Relaxed surfaces of CuNi5B6 (Amm2)

Miller indices refer to the conventional cell with roughly a = 3.0 Å, b = 8.8 Å, c = 7.4 Å. A slab's termination, or an adsorbate's site, needn't be the most stable one. Unless it was free, the lattice is the bulk crystal's, which may come from another functional.

A (011) slab (12 B, 2 Cu and 10 Ni atoms), relaxed in r2SCAN with the first 12 atoms held:
24
Lattice="2.9693 0 0 0 5.7532 0 0 0 24.2341" pbc="T T F"
B 0 2.599 5.848
B 1.485 2.056 5.945
Cu 0 0.509 6.166
Ni 1.485 4.037 6.468
B 0 4.77 7.677
Ni 0 2.666 8.03
Ni 1.485 0.446 8.181
B 1.485 4.087 8.506
B 0 1.27 9.537
Ni 0 4.905 9.863
Ni 1.485 2.774 10.101
B 1.485 0.632 10.258
B 0 3.592 11.464
Cu 0 1.392 11.72
Ni 1.485 5.12 12.001
B 1.485 2.993 12.245
B 0 0.042 13.407
Ni 0 3.68 13.548
Ni 1.485 1.495 13.727
B 1.485 5.134 14.204
Ni 0 0.258 15.428
Ni 1.485 3.621 15.548
B 0 2.303 15.789
B 1.485 1.602 15.915

A (011) slab with H added as an adsorbate (36 B, 6 Cu, 1 H and 30 Ni atoms), relaxed in r2SCAN with the first 36 atoms held:
73
Lattice="2.9693 5.7532 0 -5.9386 5.7532 0 0 0 24.2341" pbc="T T F"
B 0 2.599 5.848
B -2.969 8.352 5.848
B 0 8.352 5.848
B -1.485 2.056 5.945
B -4.454 7.809 5.945
B -1.485 7.809 5.945
Cu 0 0.509 6.166
Cu -2.969 6.263 6.166
Cu 0 6.263 6.166
Ni -1.485 4.037 6.468
Ni 1.485 4.037 6.468
Ni -1.485 9.79 6.468
B -2.969 4.77 7.677
B 0 4.77 7.677
B -2.969 10.524 7.677
Ni 0 2.666 8.03
Ni -2.969 8.419 8.03
Ni 0 8.419 8.03
Ni -4.454 6.199 8.181
Ni -1.485 6.199 8.181
Ni 1.485 6.199 8.181
B -1.485 4.087 8.506
B 1.485 4.087 8.506
B -1.485 9.84 8.506
B 0 1.27 9.537
B -2.969 7.023 9.537
B 0 7.023 9.537
Ni -2.969 4.905 9.863
Ni 0 4.905 9.863
Ni -2.969 10.658 9.863
Ni -1.485 2.774 10.101
Ni -4.454 8.527 10.101
Ni -1.485 8.527 10.101
B -4.454 6.385 10.258
B -1.485 6.385 10.258
B 1.485 6.385 10.258
B 0 3.591 11.436
B -2.975 3.596 11.481
B -2.962 9.352 11.49
Cu -0.001 1.403 11.737
Cu -0.003 7.14 11.712
Cu -2.963 7.152 11.721
Ni -4.456 5.123 12.018
Ni -1.505 5.12 11.983
Ni 1.507 5.127 11.99
B -1.492 2.988 12.239
B 1.49 2.999 12.238
B -1.481 8.76 12.266
B -0.003 0.064 13.421
B -2.965 5.798 13.406
B 0.001 5.771 13.392
Ni -0.003 3.679 13.467
Ni -2.922 3.664 13.611
Ni -3.012 9.436 13.616
Ni -1.529 1.49 13.749
Ni -4.436 7.264 13.74
Ni -1.456 7.271 13.722
B -1.48 5.138 14.178
B 1.477 5.147 14.203
B -4.45 5.177 14.213
Ni -0.002 0.284 15.426
Ni -2.92 6.079 15.411
Ni -0.045 6.005 15.471
B 0.027 8.134 15.488
Ni -1.33 3.676 15.622
Ni 1.323 3.677 15.626
B -2.993 8.153 15.605
Ni -1.478 9.479 15.573
B -1.514 1.638 15.92
B -4.432 7.386 15.938
B -1.478 7.47 15.854
B -0.005 2.203 16.104
H -0.014 4.584 16.375

A (011) slab with H added as an adsorbate (36 B, 6 Cu, 1 H and 30 Ni atoms), relaxed in r2SCAN with the first 36 atoms held:
73
Lattice="2.9693 5.7532 0 -5.9386 5.7532 0 0 0 24.2341" pbc="T T F"
B 0 2.599 5.848
B -2.969 8.352 5.848
B 0 8.352 5.848
B -1.485 2.056 5.945
B -4.454 7.809 5.945
B -1.485 7.809 5.945
Cu 0 0.509 6.166
Cu -2.969 6.263 6.166
Cu 0 6.263 6.166
Ni -1.485 4.037 6.468
Ni 1.485 4.037 6.468
Ni -1.485 9.79 6.468
B -2.969 4.77 7.677
B 0 4.77 7.677
B -2.969 10.524 7.677
Ni 0 2.666 8.03
Ni -2.969 8.419 8.03
Ni 0 8.419 8.03
Ni -4.454 6.199 8.181
Ni -1.485 6.199 8.181
Ni 1.485 6.199 8.181
B -1.485 4.087 8.506
B 1.485 4.087 8.506
B -1.485 9.84 8.506
B 0 1.27 9.537
B -2.969 7.023 9.537
B 0 7.023 9.537
Ni -2.969 4.905 9.863
Ni 0 4.905 9.863
Ni -2.969 10.658 9.863
Ni -1.485 2.774 10.101
Ni -4.454 8.527 10.101
Ni -1.485 8.527 10.101
B -4.454 6.385 10.258
B -1.485 6.385 10.258
B 1.485 6.385 10.258
B -2.968 9.348 11.446
B -2.963 3.598 11.475
B -0.008 3.596 11.469
Cu -0.019 1.391 11.722
Cu 0.016 7.147 11.722
Cu -2.968 7.154 11.725
Ni -4.437 5.13 12.008
Ni -1.487 5.125 12.02
Ni 1.469 5.111 11.983
B 1.478 2.991 12.235
B -1.475 8.757 12.231
B -1.487 3.006 12.259
B 0.003 0.032 13.401
B -2.971 5.812 13.433
B 0 5.787 13.413
Ni -2.962 9.441 13.486
Ni -2.987 3.668 13.594
Ni 0.013 3.661 13.584
Ni -4.474 7.258 13.725
Ni -1.466 7.261 13.724
Ni -1.485 1.508 13.768
B -4.459 5.145 14.23
B 1.494 5.123 14.151
B -1.489 5.159 14.228
B 0.006 2.345 15.435
Ni -2.977 6.033 15.45
B -0.009 8.099 15.439
Ni -0.004 0.202 15.456
Ni 1.584 3.606 15.514
Ni 0.014 5.967 15.454
Ni -1.581 9.372 15.548
Ni -1.483 3.666 15.561
B -1.484 1.643 15.939
B -4.477 7.371 15.897
B -1.465 7.37 15.896
B -2.97 8.004 16.072
H 1.496 6.32 16.666

A (011) slab with H added as an adsorbate (36 B, 6 Cu, 1 H and 30 Ni atoms), relaxed in r2SCAN with the first 36 atoms held:
73
Lattice="2.9693 5.7532 0 -5.9386 5.7532 0 0 0 24.2341" pbc="T T F"
B -1.485 1.614 5.815
B -4.454 7.367 5.815
B -1.485 7.367 5.815
B 0 2.314 5.946
B -2.969 8.068 5.946
B 0 8.068 5.946
Ni -1.485 3.634 6.182
Ni 1.485 3.634 6.182
Ni -1.485 9.387 6.182
Ni 0 0.268 6.302
Ni -2.969 6.021 6.302
Ni 0 6.021 6.302
B -4.454 5.144 7.53
B -1.485 5.144 7.53
B 1.485 5.144 7.53
Ni -1.485 1.507 7.999
Ni -4.454 7.26 7.999
Ni -1.485 7.26 7.999
Ni -2.969 3.694 8.182
Ni 0 3.694 8.182
Ni -2.969 9.448 8.182
B 0 0.052 8.324
B -2.969 5.805 8.324
B 0 5.805 8.324
B -1.485 3.012 9.499
B 1.485 3.012 9.499
B -1.485 8.765 9.499
Ni -4.454 5.121 9.746
Ni -1.485 5.121 9.746
Ni 1.485 5.121 9.746
Cu 0 1.41 9.991
Cu -2.969 7.163 9.991
Cu 0 7.163 9.991
B -2.969 3.604 10.258
B 0 3.604 10.258
B -2.969 9.357 10.258
B -1.487 6.392 11.448
B -4.455 6.394 11.494
B 1.491 6.397 11.489
Ni -1.469 2.791 11.606
Ni -1.487 8.537 11.61
Ni -4.468 8.552 11.608
Ni -2.993 4.884 11.886
Ni 0.018 4.905 11.86
Ni -2.964 10.65 11.899
B 0.005 1.261 12.217
B -2.977 7.019 12.202
B 0.002 7.029 12.201
B -1.487 4.088 13.222
B 1.487 4.109 13.237
B -1.486 9.831 13.258
Ni -1.494 6.174 13.476
Ni -4.427 6.227 13.625
Ni 1.468 6.239 13.609
Ni 0.003 2.66 13.717
Ni -2.988 8.41 13.686
Ni 0.013 8.41 13.691
B -0.004 4.769 14.005
B -2.966 4.757 14.081
B -2.967 10.516 14.077
Ni -1.473 4.078 15.294
Ni 1.476 4.071 15.304
B -4.432 7.707 15.35
Ni -1.489 9.756 15.299
B -1.494 1.973 15.389
Cu -0.138 6.302 15.53
Cu -0.002 0.459 15.605
Cu -2.823 6.265 15.58
B 0.012 2.571 15.84
B -2.995 8.34 15.852
B 0.034 8.358 15.877
B -1.48 7.916 16.139
H 0.044 3.656 16.558

A (011) slab with Cl added as an adsorbate (36 B, 1 Cl, 6 Cu and 30 Ni atoms), relaxed in r2SCAN with the first 36 atoms held:
73
Lattice="2.9693 5.7532 0 -5.9386 5.7532 0 0 0 24.2341" pbc="T T F"
B 0 2.599 5.848
B -2.969 8.352 5.848
B 0 8.352 5.848
B -1.485 2.056 5.945
B -4.454 7.809 5.945
B -1.485 7.809 5.945
Cu 0 0.509 6.166
Cu -2.969 6.263 6.166
Cu 0 6.263 6.166
Ni -1.485 4.037 6.468
Ni 1.485 4.037 6.468
Ni -1.485 9.79 6.468
B -2.969 4.77 7.677
B 0 4.77 7.677
B -2.969 10.524 7.677
Ni 0 2.666 8.03
Ni -2.969 8.419 8.03
Ni 0 8.419 8.03
Ni -4.454 6.199 8.181
Ni -1.485 6.199 8.181
Ni 1.485 6.199 8.181
B -1.485 4.087 8.506
B 1.485 4.087 8.506
B -1.485 9.84 8.506
B 0 1.27 9.537
B -2.969 7.023 9.537
B 0 7.023 9.537
Ni -2.969 4.905 9.863
Ni 0 4.905 9.863
Ni -2.969 10.658 9.863
Ni -1.485 2.774 10.101
Ni -4.454 8.527 10.101
Ni -1.485 8.527 10.101
B -4.454 6.385 10.258
B -1.485 6.385 10.258
B 1.485 6.385 10.258
B -2.968 3.604 11.469
B 0.002 3.604 11.493
B -2.972 9.353 11.466
Cu -0.002 1.395 11.717
Cu -2.972 7.143 11.702
Cu 0.008 7.166 11.736
Ni -4.461 5.124 11.985
Ni -1.465 5.127 12.006
Ni 1.472 5.125 12.013
B 1.485 3.003 12.242
B -1.495 8.75 12.236
B -1.475 3.009 12.258
B 0.005 0.024 13.433
B -2.974 5.776 13.379
B 0 5.824 13.421
Ni -2.996 3.679 13.539
Ni 0.025 3.678 13.641
Ni -2.967 9.405 13.589
Ni -1.428 1.527 13.747
Ni -4.46 7.257 13.71
Ni -1.521 7.258 13.718
B -4.448 5.128 14.179
B -1.484 5.164 14.214
B 1.482 5.179 14.195
Ni -2.994 6.051 15.391
Ni 0.001 6.129 15.413
B -2.956 8.098 15.357
Ni 0.014 0.317 15.53
B -0.009 2.448 15.491
Ni -1.584 3.725 15.596
Ni 1.511 3.804 15.693
Ni -1.442 9.478 15.658
B -4.456 7.505 15.786
B -1.481 1.74 15.87
B -1.51 7.421 15.882
B -0.023 8.092 16.052
Cl -3.057 10.469 17.343

A (011) slab with Cl added as an adsorbate (36 B, 1 Cl, 6 Cu and 30 Ni atoms), relaxed in r2SCAN with the first 36 atoms held:
73
Lattice="2.9693 5.7532 0 -5.9386 5.7532 0 0 0 24.2341" pbc="T T F"
B 0 2.599 5.848
B -2.969 8.352 5.848
B 0 8.352 5.848
B -1.485 2.056 5.945
B -4.454 7.809 5.945
B -1.485 7.809 5.945
Cu 0 0.509 6.166
Cu -2.969 6.263 6.166
Cu 0 6.263 6.166
Ni -1.485 4.037 6.468
Ni 1.485 4.037 6.468
Ni -1.485 9.79 6.468
B -2.969 4.77 7.677
B 0 4.77 7.677
B -2.969 10.524 7.677
Ni 0 2.666 8.03
Ni -2.969 8.419 8.03
Ni 0 8.419 8.03
Ni -4.454 6.199 8.181
Ni -1.485 6.199 8.181
Ni 1.485 6.199 8.181
B -1.485 4.087 8.506
B 1.485 4.087 8.506
B -1.485 9.84 8.506
B 0 1.27 9.537
B -2.969 7.023 9.537
B 0 7.023 9.537
Ni -2.969 4.905 9.863
Ni 0 4.905 9.863
Ni -2.969 10.658 9.863
Ni -1.485 2.774 10.101
Ni -4.454 8.527 10.101
Ni -1.485 8.527 10.101
B -4.454 6.385 10.258
B -1.485 6.385 10.258
B 1.485 6.385 10.258
B -2.969 3.597 11.447
B 0.008 3.599 11.473
B -2.978 9.349 11.47
Cu 0.022 1.397 11.729
Cu -2.993 7.148 11.729
Cu 0 7.158 11.721
Ni -4.471 5.118 11.988
Ni -1.47 5.134 12.005
Ni 1.486 5.127 12.017
B -1.474 3.005 12.229
B -1.493 8.748 12.232
B 1.483 3.003 12.262
B 0.002 0.04 13.416
B -2.968 5.789 13.41
B -0.004 5.813 13.415
Ni -2.966 3.69 13.484
Ni -0.012 3.653 13.593
Ni -2.958 9.41 13.589
Ni -1.471 1.514 13.719
Ni -1.502 7.265 13.725
Ni -4.451 7.26 13.805
B -4.445 5.128 14.159
B -1.475 5.14 14.21
B 1.467 5.158 14.203
Ni -0.031 0.187 15.445
B -0.005 2.357 15.403
Ni -0.004 6.056 15.436
B -2.968 8.104 15.407
Ni -1.582 3.641 15.543
Ni -2.933 5.921 15.452
Ni -1.385 9.373 15.517
Ni 1.485 3.708 15.563
B -1.465 1.65 15.882
B -1.508 7.392 15.886
B -4.456 7.471 16.013
B -0.002 8.018 16.065
Cl -4.442 6.252 17.463

A (011) slab with Cl added as an adsorbate (36 B, 1 Cl, 6 Cu and 30 Ni atoms), relaxed in r2SCAN with the first 36 atoms held:
73
Lattice="2.9693 5.7532 0 -5.9386 5.7532 0 0 0 24.2341" pbc="T T F"
B -1.485 1.614 5.815
B -4.454 7.367 5.815
B -1.485 7.367 5.815
B 0 2.314 5.946
B -2.969 8.068 5.946
B 0 8.068 5.946
Ni -1.485 3.634 6.182
Ni 1.485 3.634 6.182
Ni -1.485 9.387 6.182
Ni 0 0.268 6.302
Ni -2.969 6.021 6.302
Ni 0 6.021 6.302
B -4.454 5.144 7.53
B -1.485 5.144 7.53
B 1.485 5.144 7.53
Ni -1.485 1.507 7.999
Ni -4.454 7.26 7.999
Ni -1.485 7.26 7.999
Ni -2.969 3.694 8.182
Ni 0 3.694 8.182
Ni -2.969 9.448 8.182
B 0 0.052 8.324
B -2.969 5.805 8.324
B 0 5.805 8.324
B -1.485 3.012 9.499
B 1.485 3.012 9.499
B -1.485 8.765 9.499
Ni -4.454 5.121 9.746
Ni -1.485 5.121 9.746
Ni 1.485 5.121 9.746
Cu 0 1.41 9.991
Cu -2.969 7.163 9.991
Cu 0 7.163 9.991
B -2.969 3.604 10.258
B 0 3.604 10.258
B -2.969 9.357 10.258
B -4.453 6.397 11.508
B -1.485 6.392 11.471
B 1.486 6.4 11.496
Ni -1.483 2.802 11.586
Ni -1.491 8.535 11.618
Ni -4.449 8.556 11.6
Ni -2.993 4.89 11.883
Ni 0.015 4.889 11.871
Ni -2.957 10.655 11.902
B 0.003 1.268 12.198
B -2.979 7.018 12.217
B 0.005 7.016 12.207
B -1.481 4.109 13.192
B -1.492 9.826 13.249
B 1.485 4.131 13.256
Ni -1.48 6.19 13.519
Ni 0.016 2.69 13.645
Ni 1.484 6.254 13.632
Ni -4.465 6.223 13.665
Ni -3.03 8.402 13.707
Ni 0.036 8.416 13.68
B 0.001 4.815 14.046
B -2.977 4.747 14.059
B -2.969 10.498 14.067
Ni -1.462 4.008 15.216
Ni 1.439 3.993 15.349
Ni -1.483 9.67 15.265
B -1.53 1.975 15.417
B -4.429 7.622 15.403
Cu -2.818 6.167 15.624
B -0.002 2.382 15.665
Cu -0.137 6.225 15.68
Cu 0.004 0.308 15.76
B -2.987 8.235 15.84
B 0.02 8.344 15.897
B -1.478 7.857 16.154
Cl 1.48 5.095 17.37

A (011) slab (36 B, 6 Cu and 30 Ni atoms), relaxed in r2SCAN with the first 36 atoms held:
72
Lattice="2.9693 5.7532 0 -5.9386 5.7532 0 0 0 24.2341" pbc="T T F"
B 0 2.599 5.848
B -2.969 8.352 5.848
B 0 8.352 5.848
B -1.485 2.056 5.945
B -4.454 7.809 5.945
B -1.485 7.809 5.945
Cu 0 0.509 6.166
Cu -2.969 6.263 6.166
Cu 0 6.263 6.166
Ni -1.485 4.037 6.468
Ni 1.485 4.037 6.468
Ni -1.485 9.79 6.468
B -2.969 4.77 7.677
B 0 4.77 7.677
B -2.969 10.524 7.677
Ni 0 2.666 8.03
Ni -2.969 8.419 8.03
Ni 0 8.419 8.03
Ni -4.454 6.199 8.181
Ni -1.485 6.199 8.181
Ni 1.485 6.199 8.181
B -1.485 4.087 8.506
B 1.485 4.087 8.506
B -1.485 9.84 8.506
B 0 1.27 9.537
B -2.969 7.023 9.537
B 0 7.023 9.537
Ni -2.969 4.905 9.863
Ni 0 4.905 9.863
Ni -2.969 10.658 9.863
Ni -1.485 2.774 10.101
Ni -4.454 8.527 10.101
Ni -1.485 8.527 10.101
B -4.454 6.385 10.258
B -1.485 6.385 10.258
B 1.485 6.385 10.258
B -2.971 3.595 11.476
B -0.003 3.593 11.455
B -2.966 9.349 11.464
Cu -0.004 1.397 11.727
Cu 0 7.142 11.71
Cu -2.966 7.152 11.726
Ni -4.448 5.127 12.012
Ni -1.497 5.12 12.001
Ni 1.49 5.126 11.993
B -1.49 2.997 12.247
B 1.485 2.996 12.237
B -1.481 8.757 12.246
B -0.003 0.053 13.418
B -2.969 5.809 13.42
B 0.003 5.784 13.396
Ni 0.014 3.685 13.517
Ni -2.984 9.448 13.534
Ni -2.968 3.675 13.597
Ni -1.507 1.501 13.726
Ni -4.454 7.251 13.739
Ni -1.462 7.264 13.722
B -1.479 5.14 14.196
B 1.484 5.118 14.206
B -4.457 5.16 14.224
Ni -0.039 0.263 15.439
Ni -2.931 6.031 15.433
Ni 0.004 6.003 15.427
Ni -1.404 3.633 15.544
B 0.001 8.109 15.471
Ni -1.553 9.396 15.546
Ni 1.473 3.585 15.558
B -1.516 1.627 15.899
B -4.454 7.33 15.946
B -1.453 7.386 15.903
B -2.967 8.034 15.916
B -0.004 2.268 15.958
